Relaxed structures from a DFT study of CHCHCHCHC(CH)O adsorbed on Ir(211)

They can include metastable forms and reference structures, such as a clean host or a free molecule. Learned potentials proposed many of the starting structures, and made any amorphous part.

A slab (C6H5Ir72O), relaxed in rev-vdW-DF2 with the first 36 atoms held:
84
Lattice="10.5678 0 0 -2.1136 10.3543 0 0 0 25" pbc="T T F"
Ir 9.511 0.863 6
Ir 7.397 2.589 6
Ir 5.284 4.314 6
Ir 3.17 6.04 6
Ir 1.057 7.766 6
Ir -1.057 9.492 6
Ir 3.523 0 6.788
Ir 1.409 1.726 6.788
Ir -0.705 3.451 6.788
Ir 7.75 5.177 6.788
Ir 5.636 6.903 6.788
Ir 3.523 8.629 6.788
Ir 5.988 0.863 7.575
Ir 3.875 2.589 7.575
Ir 1.761 4.314 7.575
Ir -0.352 6.04 7.575
Ir 8.102 7.766 7.575
Ir 5.988 9.492 7.575
Ir 0 0 8.363
Ir 8.454 1.726 8.363
Ir 6.341 3.451 8.363
Ir 4.227 5.177 8.363
Ir 2.114 6.903 8.363
Ir 0 8.629 8.363
Ir 2.466 0.863 9.151
Ir 0.352 2.589 9.151
Ir 8.806 4.314 9.151
Ir 6.693 6.04 9.151
Ir 4.579 7.766 9.151
Ir 2.466 9.492 9.151
Ir 7.045 0 9.938
Ir 4.932 1.726 9.938
Ir 2.818 3.451 9.938
Ir 0.705 5.177 9.938
Ir -1.409 6.903 9.938
Ir 7.045 8.629 9.938
Ir 9.495 0.841 10.721
Ir 7.387 2.564 10.71
Ir 5.264 4.301 10.701
Ir 3.152 6.022 10.716
Ir 1.05 7.746 10.721
Ir -1.065 9.475 10.704
Ir 1.393 1.712 11.455
Ir 9.825 3.413 11.504
Ir 7.75 5.134 11.492
Ir 5.623 6.884 11.454
Ir 3.507 8.603 11.467
Ir 1.392 10.325 11.459
Ir 8.119 7.774 12.236
Ir 5.984 0.868 12.251
Ir 3.889 2.595 12.27
Ir 1.746 4.337 12.272
Ir -0.37 6.036 12.279
Ir 6.004 9.487 12.256
Ir 6.321 3.466 13.035
Ir 4.234 5.176 13.134
Ir 2.123 6.917 13.134
Ir -0.01 8.628 13.125
Ir -2.092 10.352 13.124
Ir 8.481 1.732 13.287
Ir 2.494 0.855 13.786
Ir 0.413 2.536 13.767
Ir 6.675 6.054 13.772
Ir 4.58 7.723 13.789
Ir 2.45 9.49 13.792
Ir 8.77 4.311 13.947
Ir 2.783 3.393 14.503
Ir 7.008 8.542 14.488
Ir 4.863 10.246 14.487
Ir 4.899 1.703 14.558
Ir 0.748 5.17 14.568
Ir 9.101 6.921 14.591
C 8.033 1.424 15.327
C 7.347 2.631 15.822
H 8.928 1.145 15.903
O 6.078 2.662 16.017
C 8.098 3.878 16.008
C 9.528 3.86 16.129
C -0.337 6.318 16.132
H -0.574 2.875 16.245
H 7.529 4.721 16.409
C -0.17 4.961 16.542
H 0.232 7.081 16.68
H 0.545 4.721 17.339

A slab (C6H5Ir72O), relaxed in rev-vdW-DF2 with the first 36 atoms held:
84
Lattice="10.5678 0 0 -2.1136 10.3543 0 0 0 25" pbc="T T F"
Ir 9.511 0.863 6
Ir 7.397 2.589 6
Ir 5.284 4.314 6
Ir 3.17 6.04 6
Ir 1.057 7.766 6
Ir -1.057 9.492 6
Ir 3.523 0 6.788
Ir 1.409 1.726 6.788
Ir -0.705 3.451 6.788
Ir 7.75 5.177 6.788
Ir 5.636 6.903 6.788
Ir 3.523 8.629 6.788
Ir 5.988 0.863 7.575
Ir 3.875 2.589 7.575
Ir 1.761 4.314 7.575
Ir -0.352 6.04 7.575
Ir 8.102 7.766 7.575
Ir 5.988 9.492 7.575
Ir 0 0 8.363
Ir 8.454 1.726 8.363
Ir 6.341 3.451 8.363
Ir 4.227 5.177 8.363
Ir 2.114 6.903 8.363
Ir 0 8.629 8.363
Ir 2.466 0.863 9.151
Ir 0.352 2.589 9.151
Ir 8.806 4.314 9.151
Ir 6.693 6.04 9.151
Ir 4.579 7.766 9.151
Ir 2.466 9.492 9.151
Ir 7.045 0 9.938
Ir 4.932 1.726 9.938
Ir 2.818 3.451 9.938
Ir 0.705 5.177 9.938
Ir -1.409 6.903 9.938
Ir 7.045 8.629 9.938
Ir 9.498 0.851 10.721
Ir 7.392 2.572 10.705
Ir 5.267 4.292 10.718
Ir 3.155 6.017 10.709
Ir 1.039 7.752 10.698
Ir -1.08 9.479 10.719
Ir 1.387 1.709 11.465
Ir 9.846 3.436 11.46
Ir 7.728 5.167 11.475
Ir 5.603 6.866 11.488
Ir 3.521 8.586 11.488
Ir 1.383 10.332 11.457
Ir 6.01 0.869 12.247
Ir 3.88 2.582 12.247
Ir 1.744 4.327 12.258
Ir -0.338 6.056 12.278
Ir 8.111 7.769 12.266
Ir 5.994 9.485 12.272
Ir 2.088 6.927 13.041
Ir 0 0.016 13.14
Ir 8.455 1.739 13.138
Ir 6.364 3.445 13.112
Ir -0.007 8.618 13.125
Ir 4.242 5.176 13.235
Ir 2.454 0.825 13.784
Ir 0.324 2.601 13.799
Ir 8.849 4.326 13.797
Ir 6.714 5.987 13.772
Ir 2.438 9.501 13.776
Ir 4.525 7.794 13.877
Ir 6.961 0.009 14.502
Ir 4.878 1.64 14.487
Ir 2.741 3.337 14.477
Ir 0.707 5.198 14.581
Ir 9.083 6.856 14.618
Ir 7.013 8.675 14.552
C 3.917 4.776 15.29
H 4.816 4.42 15.81
C 3.375 6.037 15.794
H 6.137 5.889 15.866
O 2.118 6.217 15.956
C 5.775 6.931 16.004
C 4.329 7.154 15.995
C 8.171 7.794 16.174
C 6.774 7.842 16.538
H 3.946 7.997 16.581
H 8.84 8.41 16.792
H 6.455 8.536 17.326
